Relaxed structures: Pm-3m YPd3(110) on P-3m1 CaMg2Bi2(0001)

4 cells of YPd3(110) on 5 of CaMg2Bi2(0001), with [001] along [1-100]; the film is strained by +2.5% and +0.4% in the plane and −0.9% along its normal. The learned potential PET-MAD placed the film on the substrate, for up to three pairs of terminations. DFT then relaxed up to 6 Å on each side of the interface, with the rest of the substrate held and the rest of the film rigid, and the same atoms of each slab alone.

The interface (30 Bi, 15 Ca, 30 Mg, 48 Pd and 16 Y atoms), relaxed in r2SCAN+rVV10:
139
Lattice="0 8.1997 0 -11.8353 -4.0998 0 0 0 46.08" pbc="T T F"
Mg -9.469 -2.73 7.018
Mg -7.102 1.37 7.018
Mg -2.368 1.37 7.018
Mg -4.735 5.47 7.018
Mg -0.001 5.47 7.018
Bi -7.1 -1.364 7.637
Bi -9.467 2.736 7.637
Bi -4.733 2.736 7.637
Bi 0.001 2.736 7.637
Bi -2.366 6.836 7.637
Ca -11.83 -4.098 9.606
Ca -9.463 0.002 9.606
Ca -4.729 0.002 9.606
Ca -7.096 4.101 9.606
Ca -2.362 4.101 9.606
Bi -9.468 -2.733 11.465
Bi -7.101 1.367 11.465
Bi -2.367 1.367 11.465
Bi -4.734 5.467 11.465
Bi 0 5.466 11.465
Mg -7.101 -1.367 12.458
Mg -9.468 2.733 12.458
Mg -4.734 2.733 12.458
Mg 0 2.733 12.458
Mg -2.367 6.833 12.458
Mg -9.468 -2.733 14.427
Mg -7.101 1.367 14.427
Mg -2.367 1.367 14.427
Mg -4.734 5.467 14.427
Mg 0 5.466 14.427
Bi -7.101 -1.367 15.421
Bi -9.468 2.733 15.421
Bi -4.734 2.733 15.421
Bi 0 2.733 15.421
Bi -2.367 6.833 15.421
Ca -9.468 0 17.268
Ca -4.734 0 17.268
Ca 0 0 17.268
Ca -7.101 4.1 17.268
Ca -2.367 4.1 17.268
Bi -9.468 -2.733 19.116
Bi -7.101 1.367 19.116
Bi -2.367 1.367 19.116
Bi -4.734 5.467 19.116
Bi 0 5.466 19.116
Mg -7.101 -1.367 20.109
Mg -9.468 2.733 20.109
Mg -4.734 2.733 20.109
Mg 0 2.733 20.109
Mg -2.367 6.833 20.109
Mg -9.468 -2.733 22.078
Mg -7.101 1.367 22.078
Mg -2.367 1.367 22.078
Mg -4.734 5.467 22.078
Mg 0 5.466 22.078
Bi -11.799 -1.353 23.09
Bi -7.137 -1.352 23.088
Bi -9.468 2.707 23.096
Bi -4.748 2.746 23.066
Bi -2.352 6.847 23.067
Ca -4.79 0.023 24.856
Ca -11.74 4.112 24.925
Ca -7.195 4.113 24.917
Ca -2.312 4.126 24.851
Ca -9.465 0.102 25.134
Bi -2.344 1.311 26.429
Bi -4.757 5.404 26.428
Bi -9.461 -2.646 26.801
Bi -6.807 1.606 27.01
Bi -0.299 5.703 27.014
Mg -6.91 -1.316 27.625
Mg -0.182 2.78 27.622
Mg -9.466 2.831 28.008
Mg -4.057 2.968 27.959
Mg -3.045 7.068 27.957
Pd -5.028 0.686 29.08
Pd -2.079 4.798 29.085
Pd -10.86 -3.153 29.242
Pd -10.837 0.708 29.22
Pd -8.102 0.713 29.22
Pd -2.133 1.044 29.198
Pd -8.074 5.051 29.249
Pd -4.963 5.146 29.199
Y -6.523 2.89 30.468
Y -0.573 6.99 30.469
Pd -9.467 -1.214 30.647
Pd -3.512 -1.167 30.583
Pd -9.465 2.893 30.619
Pd -3.584 2.93 30.581
Y -6.508 -1.18 30.752
Y -0.591 2.922 30.752
Pd -10.98 -3.282 32.018
Pd -2.068 0.844 31.986
Pd -10.938 0.876 32.018
Pd -7.995 0.874 32.016
Pd -5.007 0.88 31.971
Pd -7.952 4.916 32.021
Pd -5.029 4.946 31.985
Pd -2.09 4.98 31.972
Y -9.466 -1.213 33.438
Y -3.547 -1.192 33.446
Pd -6.495 2.892 33.4
Y -3.551 2.908 33.445
Pd -0.601 6.995 33.398
Pd -6.501 -1.19 33.474
Y -9.469 2.912 33.468
Pd -0.597 2.907 33.476
Pd -10.944 -3.245 34.86
Pd -10.944 0.855 34.86
Pd -7.99 0.855 34.859
Pd -5.026 0.855 34.86
Pd -2.072 0.855 34.859
Pd -7.99 4.955 34.859
Pd -5.026 4.954 34.86
Pd -2.072 4.955 34.859
Pd -9.467 -1.195 36.317
Y -6.508 -1.195 36.26
Pd -3.55 -1.195 36.317
Pd -9.467 2.905 36.317
Y -6.508 2.905 36.26
Pd -3.55 2.905 36.317
Y -0.591 2.905 36.26
Y -0.591 7.005 36.26
Pd -10.927 -3.242 37.781
Pd -10.927 0.858 37.781
Pd -8.007 0.856 37.777
Pd -5.009 0.858 37.781
Pd -2.09 0.856 37.777
Pd -8.007 4.956 37.777
Pd -5.009 4.958 37.781
Pd -2.09 4.956 37.777
Pd -6.506 -1.194 39.007
Pd -6.506 2.906 39.007
Pd -0.588 2.906 39.007
Pd -0.588 7.006 39.007
Y -9.462 -1.188 39.054
Y -3.544 -1.188 39.054
Y -9.462 2.912 39.054
Y -3.544 2.912 39.054

The strained slab of Pm-3m YPd3(110) alone (48 Pd and 16 Y atoms), relaxed in r2SCAN+rVV10:
64
Lattice="0 8.1997 0 -11.8353 -4.0998 0 0 0 23.04" pbc="T T F"
Pd -10.889 -3.216 6.656
Pd -10.889 0.883 6.656
Pd -8.043 0.885 6.656
Pd -4.971 0.883 6.656
Pd -2.126 0.885 6.656
Pd -8.043 4.986 6.656
Pd -4.971 4.983 6.656
Pd -2.125 4.985 6.656
Pd -9.465 -1.166 7.929
Y -6.506 -1.166 7.876
Pd -3.548 -1.166 7.928
Pd -9.466 2.934 7.928
Y -6.507 2.934 7.876
Pd -3.548 2.934 7.928
Y -0.589 2.934 7.876
Y -0.589 7.034 7.875
Pd -10.961 -3.213 9.372
Pd -10.961 0.887 9.372
Pd -7.969 0.882 9.372
Pd -5.043 0.887 9.372
Pd -2.051 0.881 9.372
Pd -7.969 4.981 9.372
Pd -5.043 4.986 9.372
Pd -2.051 4.982 9.372
Y -9.466 -1.166 10.751
Pd -6.506 -1.166 10.77
Y -3.548 -1.166 10.75
Y -9.466 2.934 10.75
Pd -6.506 2.934 10.77
Y -3.548 2.934 10.75
Pd -0.589 2.934 10.771
Pd -0.589 7.034 10.77
Pd -10.942 -3.216 12.19
Pd -10.942 0.883 12.19
Pd -7.989 0.884 12.189
Pd -5.025 0.884 12.19
Pd -2.071 0.884 12.189
Pd -7.989 4.984 12.189
Pd -5.025 4.983 12.19
Pd -2.071 4.984 12.189
Pd -9.466 -1.166 13.647
Y -6.507 -1.166 13.59
Pd -3.548 -1.166 13.647
Pd -9.466 2.934 13.647
Y -6.507 2.934 13.59
Pd -3.548 2.934 13.647
Y -0.59 2.934 13.59
Y -0.59 7.034 13.59
Pd -10.925 -3.213 15.111
Pd -10.925 0.887 15.111
Pd -8.006 0.885 15.107
Pd -5.008 0.887 15.111
Pd -2.088 0.885 15.107
Pd -8.006 4.985 15.107
Pd -5.008 4.987 15.111
Pd -2.088 4.985 15.107
Pd -6.505 -1.165 16.338
Pd -6.505 2.935 16.338
Pd -0.587 2.935 16.338
Pd -0.587 7.035 16.338
Y -9.461 -1.159 16.384
Y -3.543 -1.159 16.384
Y -9.461 2.941 16.384
Y -3.543 2.941 16.384

The interface (30 Bi, 15 Ca, 30 Mg, 48 Pd and 16 Y atoms), relaxed in r2SCAN+rVV10:
139
Lattice="0 8.1997 0 -11.8353 -4.0998 0 0 0 46.08" pbc="T T F"
Mg -9.469 -2.73 6.787
Mg -7.102 1.37 6.787
Mg -2.368 1.37 6.787
Mg -4.735 5.47 6.787
Mg -0.001 5.47 6.787
Bi -7.1 -1.364 7.406
Bi -9.467 2.736 7.406
Bi -4.733 2.736 7.406
Bi 0.001 2.736 7.406
Bi -2.366 6.836 7.406
Ca -11.83 -4.098 9.375
Ca -9.463 0.002 9.375
Ca -4.729 0.002 9.375
Ca -7.096 4.101 9.375
Ca -2.362 4.101 9.375
Bi -9.468 -2.733 11.235
Bi -7.101 1.367 11.235
Bi -2.367 1.367 11.235
Bi -4.734 5.467 11.235
Bi 0 5.466 11.235
Mg -7.101 -1.367 12.228
Mg -9.468 2.733 12.228
Mg -4.734 2.733 12.228
Mg 0 2.733 12.228
Mg -2.367 6.833 12.228
Mg -9.468 -2.733 14.197
Mg -7.101 1.367 14.197
Mg -2.367 1.367 14.197
Mg -4.734 5.467 14.197
Mg 0 5.466 14.197
Bi -7.101 -1.367 15.19
Bi -9.468 2.733 15.19
Bi -4.734 2.733 15.19
Bi 0 2.733 15.19
Bi -2.367 6.833 15.19
Ca -9.468 0 17.038
Ca -4.734 0 17.038
Ca 0 0 17.038
Ca -7.101 4.1 17.038
Ca -2.367 4.1 17.038
Bi -9.468 -2.733 18.885
Bi -7.101 1.367 18.885
Bi -2.367 1.367 18.885
Bi -4.734 5.467 18.885
Bi 0 5.466 18.885
Mg -7.101 -1.367 19.878
Mg -9.468 2.733 19.878
Mg -4.734 2.733 19.878
Mg 0 2.733 19.878
Mg -2.367 6.833 19.878
Mg -9.468 -2.733 21.848
Mg -7.101 1.367 21.848
Mg -2.367 1.367 21.848
Mg -4.734 5.467 21.848
Mg 0 5.466 21.848
Bi -7.121 -1.374 22.823
Bi -9.478 2.724 22.827
Bi -0.006 2.713 22.834
Bi -4.72 2.734 22.908
Bi -2.348 6.844 22.862
Ca -4.791 -0.135 24.637
Ca -9.541 -0.035 24.637
Ca -7.187 4.102 24.657
Ca -2.225 4.179 24.701
Ca -11.719 4.109 24.789
Bi -7.213 1.263 26.409
Bi -2.267 1.294 26.412
Bi -9.32 -2.685 26.523
Bi -11.716 1.434 26.594
Mg -4.733 2.634 26.612
Bi -4.86 5.441 26.559
Pd -11.745 -1.291 26.949
Mg -9.463 3.061 27.9
Pd -6.841 3.553 28.006
Pd -6.521 -0.867 28.064
Mg -3.585 -0.724 28.155
Mg -9.183 -0.449 28.233
Pd -0.966 7.514 28.159
Mg -2.194 3.584 28.377
Pd -8.369 -2.774 29.396
Y -11.358 -2.687 29.474
Pd -2.537 1.28 29.492
Y -5.506 1.436 29.604
Pd -8.348 1.488 29.627
Y -11.456 1.359 29.737
Y -5.4 5.36 29.732
Pd -2.488 5.662 29.76
Pd -9.891 -0.661 30.92
Pd -6.96 -0.682 30.917
Pd -9.9 3.459 30.903
Pd -4.077 -0.622 30.992
Pd -3.898 3.402 30.97
Pd -1.025 3.406 30.968
Pd -6.936 3.46 31.002
Pd -0.964 7.606 31.007
Pd -11.359 -2.684 32.348
Y -8.441 -2.697 32.4
Pd -11.381 1.394 32.444
Pd -5.48 1.403 32.389
Y -2.509 1.378 32.433
Pd -5.467 5.5 32.448
Y -8.431 1.39 32.456
Y -2.507 5.509 32.502
Pd -9.908 -0.651 33.839
Pd -6.949 -0.651 33.839
Pd -3.991 -0.651 33.839
Pd -9.908 3.449 33.839
Pd -6.949 3.449 33.839
Pd -3.991 3.449 33.839
Pd -1.032 3.449 33.839
Pd -1.032 7.549 33.839
Y -11.385 -2.7 35.236
Y -11.385 1.4 35.236
Y -5.468 1.4 35.236
Y -5.468 5.5 35.236
Pd -8.404 -2.7 35.293
Pd -8.404 1.4 35.293
Pd -2.486 1.4 35.293
Pd -2.486 5.5 35.293
Pd -9.874 -0.649 36.641
Pd -3.957 -0.649 36.641
Pd -9.874 3.451 36.641
Pd -3.957 3.451 36.641
Pd -6.98 -0.649 36.731
Pd -6.98 3.451 36.731
Pd -1.062 3.451 36.731
Pd -1.062 7.551 36.731
Pd -11.448 -2.699 37.983
Pd -11.448 1.401 37.983
Pd -5.531 1.401 37.983
Pd -5.531 5.501 37.983
Y -8.468 -2.699 38.186
Y -8.468 1.401 38.186
Y -2.55 1.401 38.186
Y -2.55 5.501 38.186
Pd -10.226 -0.649 39.286
Pd -4.308 -0.649 39.286
Pd -10.226 3.451 39.286
Pd -4.308 3.451 39.286

The strained slab of Pm-3m YPd3(110) alone (48 Pd and 16 Y atoms), relaxed in r2SCAN+rVV10:
64
Lattice="0 8.1997 0 -11.8353 -4.0998 0 0 0 24" pbc="T T F"
Pd -7.224 -0.673 6.566
Pd -7.224 3.427 6.566
Pd -1.306 3.427 6.566
Pd -1.306 7.527 6.566
Y -11.388 -2.721 7.682
Y -11.388 1.379 7.682
Y -5.471 1.379 7.682
Y -5.471 5.479 7.682
Pd -8.465 -2.723 7.841
Pd -8.465 1.377 7.841
Pd -2.547 1.377 7.841
Pd -2.547 5.477 7.841
Pd -9.926 -0.672 9.109
Pd -4.008 -0.672 9.109
Pd -9.926 3.428 9.109
Pd -4.008 3.428 9.109
Pd -6.913 -0.673 9.187
Pd -6.913 3.427 9.187
Pd -0.996 3.427 9.187
Pd -0.996 7.527 9.187
Pd -11.373 -2.723 10.536
Pd -11.373 1.377 10.536
Pd -5.455 1.377 10.536
Pd -5.455 5.477 10.536
Y -8.43 -2.72 10.614
Y -8.43 1.38 10.614
Y -2.512 1.38 10.614
Y -2.512 5.479 10.614
Pd -9.911 -0.67 12
Pd -6.952 -0.67 12
Pd -3.993 -0.67 12
Pd -9.911 3.429 12
Pd -6.952 3.43 12
Pd -3.993 3.429 12
Pd -1.034 3.43 12
Pd -1.034 7.529 12
Y -11.387 -2.72 13.397
Y -11.387 1.38 13.397
Y -5.47 1.38 13.397
Y -5.47 5.48 13.397
Pd -8.406 -2.72 13.454
Pd -8.406 1.38 13.454
Pd -2.489 1.38 13.454
Pd -2.489 5.48 13.454
Pd -9.877 -0.668 14.802
Pd -3.959 -0.668 14.802
Pd -9.877 3.432 14.802
Pd -3.959 3.432 14.802
Pd -6.982 -0.668 14.892
Pd -6.982 3.432 14.892
Pd -1.065 3.432 14.892
Pd -1.065 7.531 14.892
Pd -11.45 -2.719 16.144
Pd -11.45 1.381 16.144
Pd -5.533 1.381 16.144
Pd -5.533 5.481 16.144
Y -8.47 -2.719 16.347
Y -8.47 1.381 16.347
Y -2.553 1.381 16.347
Y -2.553 5.481 16.347
Pd -10.228 -0.669 17.447
Pd -4.311 -0.669 17.447
Pd -10.228 3.431 17.447
Pd -4.311 3.431 17.447

The interface (30 Bi, 15 Ca, 30 Mg, 48 Pd and 16 Y atoms), relaxed in r2SCAN+rVV10:
139
Lattice="0 8.1997 0 -11.8353 -4.0998 0 0 0 46.08" pbc="T T F"
Mg -9.469 -2.73 6.854
Mg -7.102 1.37 6.854
Mg -2.368 1.37 6.854
Mg -4.735 5.47 6.854
Mg -0.001 5.47 6.854
Bi -7.1 -1.364 7.474
Bi -9.467 2.736 7.474
Bi -4.733 2.736 7.474
Bi 0.001 2.736 7.474
Bi -2.366 6.836 7.474
Ca -11.83 -4.098 9.443
Ca -9.463 0.002 9.443
Ca -4.729 0.002 9.443
Ca -7.096 4.101 9.443
Ca -2.362 4.101 9.443
Bi -9.468 -2.733 11.302
Bi -7.101 1.367 11.302
Bi -2.367 1.367 11.302
Bi -4.734 5.467 11.302
Bi 0 5.466 11.302
Mg -7.101 -1.367 12.295
Mg -9.468 2.733 12.295
Mg -4.734 2.733 12.295
Mg 0 2.733 12.295
Mg -2.367 6.833 12.295
Mg -9.468 -2.733 14.264
Mg -7.101 1.367 14.264
Mg -2.367 1.367 14.264
Mg -4.734 5.467 14.264
Mg 0 5.466 14.264
Bi -7.101 -1.367 15.257
Bi -9.468 2.733 15.257
Bi -4.734 2.733 15.257
Bi 0 2.733 15.257
Bi -2.367 6.833 15.257
Ca -9.468 0 17.105
Ca -4.734 0 17.105
Ca 0 0 17.105
Ca -7.101 4.1 17.105
Ca -2.367 4.1 17.105
Bi -9.468 -2.733 18.953
Bi -7.101 1.367 18.953
Bi -2.367 1.367 18.953
Bi -4.734 5.467 18.953
Bi 0 5.466 18.953
Mg -7.101 -1.367 19.946
Mg -9.468 2.733 19.946
Mg -4.734 2.733 19.946
Mg 0 2.733 19.946
Mg -2.367 6.833 19.946
Mg -9.468 -2.733 21.915
Mg -7.101 1.367 21.915
Mg -2.367 1.367 21.915
Mg -4.734 5.467 21.915
Mg 0 5.466 21.915
Bi -11.822 -1.386 22.92
Bi -7.131 -1.372 22.87
Bi -9.472 2.713 22.921
Bi -2.34 6.836 22.866
Bi -4.734 2.75 22.998
Ca -4.747 -0.143 24.595
Ca -2.196 4.224 24.74
Ca -9.48 -0.045 24.849
Ca -11.795 4.053 24.827
Ca -7.267 4.214 24.792
Bi -6.983 1.144 26.533
Bi -2.463 1.085 26.482
Mg -4.695 2.79 26.48
Bi -4.714 5.605 26.551
Bi -11.742 1.384 26.711
Bi -9.567 -2.727 26.763
Mg -7.274 -1.417 28.018
Mg -8.684 2.855 27.959
Mg -1.017 2.953 27.96
Mg -2.185 6.78 28.106
Y -4.826 0.702 29.342
Pd -7.77 0.776 29.389
Pd -1.917 0.849 29.371
Y -10.886 -3.458 29.504
Y -10.663 0.657 29.539
Pd -7.875 4.771 29.52
Y -4.849 4.793 29.532
Pd -1.859 4.736 29.62
Pd -6.303 -1.329 30.744
Pd -9.234 -1.352 30.82
Pd -9.34 2.748 30.808
Pd -3.421 2.747 30.817
Pd -0.334 2.741 30.821
Pd -6.323 2.758 30.797
Pd -0.464 6.846 30.817
Pd -3.374 6.879 30.756
Pd -4.854 0.699 32.187
Pd -10.749 -3.401 32.262
Pd -10.777 0.704 32.28
Y -7.797 0.704 32.297
Y -1.898 0.705 32.292
Y -7.79 4.803 32.332
Pd -4.85 4.816 32.282
Y -1.905 4.803 32.364
Pd -9.303 -1.349 33.675
Pd -6.312 -1.338 33.672
Pd -6.312 2.74 33.679
Pd -3.386 2.739 33.684
Pd -0.41 2.74 33.686
Pd -9.283 2.75 33.682
Pd -3.393 6.868 33.671
Pd -0.389 6.857 33.677
Pd -7.807 0.7 35.109
Pd -1.89 0.7 35.109
Pd -7.807 4.8 35.109
Pd -1.89 4.8 35.109
Y -10.766 -3.4 35.151
Y -10.766 0.7 35.151
Y -4.848 0.7 35.151
Y -4.848 4.8 35.151
Pd -9.264 -1.349 36.504
Pd -6.347 -1.349 36.506
Pd -9.264 2.751 36.504
Pd -6.347 2.751 36.506
Pd -3.346 2.751 36.504
Pd -0.429 2.751 36.506
Pd -3.346 6.851 36.504
Pd -0.429 6.851 36.506
Pd -10.764 -3.398 37.954
Pd -10.764 0.702 37.954
Y -7.804 0.7 38.013
Pd -4.846 0.702 37.954
Y -1.886 0.7 38.013
Y -7.804 4.8 38.013
Pd -4.846 4.801 37.954
Y -1.886 4.8 38.013
Pd -6.266 -1.351 39.235
Pd -9.348 -1.348 39.231
Pd -6.266 2.749 39.235
Pd -0.349 2.749 39.235
Pd -9.348 2.751 39.231
Pd -3.431 2.751 39.231
Pd -0.349 6.849 39.235
Pd -3.431 6.851 39.231

The strained slab of Pm-3m YPd3(110) alone (48 Pd and 16 Y atoms), relaxed in r2SCAN+rVV10:
64
Lattice="0 8.1997 0 -11.8353 -4.0998 0 0 0 23.04" pbc="T T F"
Y -10.765 -3.42 6.684
Y -10.764 0.679 6.684
Pd -7.807 0.678 6.701
Y -4.848 0.68 6.683
Pd -1.89 0.678 6.701
Pd -7.807 4.778 6.701
Y -4.846 4.779 6.683
Pd -1.889 4.778 6.701
Pd -9.299 -1.372 7.914
Pd -6.315 -1.372 7.914
Pd -9.299 2.728 7.914
Pd -6.315 2.728 7.914
Pd -3.381 2.728 7.914
Pd -0.397 2.728 7.914
Pd -3.381 6.828 7.914
Pd -0.397 6.828 7.914
Pd -10.766 -3.422 9.395
Pd -10.767 0.678 9.395
Pd -4.849 0.678 9.395
Pd -4.849 4.778 9.395
Y -7.808 0.678 9.464
Y -1.889 0.677 9.464
Y -7.807 4.777 9.464
Y -1.89 4.778 9.464
Pd -9.301 -1.371 10.825
Pd -6.315 -1.374 10.825
Pd -9.301 2.729 10.825
Pd -6.315 2.726 10.825
Pd -3.383 2.728 10.825
Pd -0.398 2.726 10.825
Pd -3.383 6.828 10.825
Pd -0.398 6.826 10.825
Y -10.768 -3.423 12.296
Y -10.768 0.677 12.296
Pd -7.809 0.677 12.253
Y -4.85 0.677 12.296
Pd -1.891 0.677 12.253
Pd -7.809 4.777 12.253
Y -4.85 4.776 12.296
Pd -1.891 4.777 12.253
Pd -9.265 -1.372 13.649
Pd -9.265 2.728 13.649
Pd -3.348 2.728 13.649
Pd -3.348 6.828 13.649
Pd -6.349 -1.372 13.65
Pd -6.349 2.728 13.65
Pd -0.431 2.728 13.65
Pd -0.431 6.827 13.65
Pd -10.765 -3.421 15.099
Pd -10.765 0.679 15.099
Pd -4.848 0.678 15.099
Pd -4.848 4.778 15.099
Y -7.806 0.677 15.157
Y -1.888 0.677 15.157
Y -7.806 4.777 15.157
Y -1.888 4.777 15.157
Pd -9.35 -1.372 16.375
Pd -6.268 -1.374 16.38
Pd -9.35 2.728 16.375
Pd -6.268 2.726 16.38
Pd -3.433 2.728 16.375
Pd -0.35 2.726 16.38
Pd -3.433 6.828 16.375
Pd -0.35 6.826 16.38
